Relaxed structures from a DFT study of these cases:
- bulk tetragonal (P4mm) KNbO3; stress-free
- bulk CsCl-type RhAl; stress-free
- a shorted capacitor of tetragonal (P4mm) KNbO3 (001) between Rh-ended RhAl(001) electrodes; 17 cation planes thick, ending in KO, CsCl-type RhAl strained to fit the film, abrupt single-domain model

They can include metastable forms, forms that only their symmetry keeps from distorting, and reference structures, such as a clean host or a free molecule. Many lattices were held, and may come from another functional. Learned potentials proposed many of the starting structures, and made any amorphous part.

A periodic stack of film and electrode (6 Al, 9 K, 8 Nb, 25 O and 8 Rh atoms), relaxed in r2SCAN+rVV10 with its third lattice vector free:
56
Lattice="3.9696 0 0 0 3.9696 0 0 0 45.8071" pbc="T T T"
K 0 0 0.21
O 1.985 0 1.9
O 0 1.985 1.9
Nb 1.985 1.985 1.948
K 0 0 3.944
O 1.985 1.985 3.859
O 1.985 0 5.879
O 0 1.985 5.879
Nb 1.985 1.985 5.979
K 0 0 7.941
O 1.985 1.985 7.882
O 1.985 0 9.902
O 0 1.985 9.902
Nb 1.985 1.985 10.005
O 1.985 1.985 11.907
K 0 0 11.966
O 1.985 0 13.925
O 0 1.985 13.925
Nb 1.985 1.985 14.029
O 1.985 1.985 15.931
K 0 0 15.987
O 1.985 0 17.949
O 0 1.985 17.949
Nb 1.985 1.985 18.052
K 0 0 20.014
O 1.985 1.985 19.955
O 1.985 0 21.973
O 0 1.985 21.973
Nb 1.985 1.985 22.076
K 0 0 24.033
O 1.985 1.985 23.978
O 1.985 0 25.994
O 0 1.985 25.994
Nb 1.985 1.985 26.1
K 0 0 28.037
O 1.985 1.985 28.001
O 1.985 0 30.008
O 0 1.985 30.008
Nb 1.985 1.985 30.136
K 0 0 31.808
O 1.985 1.985 32.037
Rh 1.985 1.985 34.211
Rh 0 0 34.423
Al 1.985 0 35.762
Al 0 1.985 35.762
Rh 1.985 1.985 37.346
Rh 0 0 37.38
Al 1.985 0 38.913
Al 0 1.985 38.913
Rh 0 0 40.447
Rh 1.985 1.985 40.468
Al 1.985 0 42.065
Al 0 1.985 42.065
Rh 0 0 43.413
Rh 1.985 1.985 43.641
O 1.985 1.985 45.643
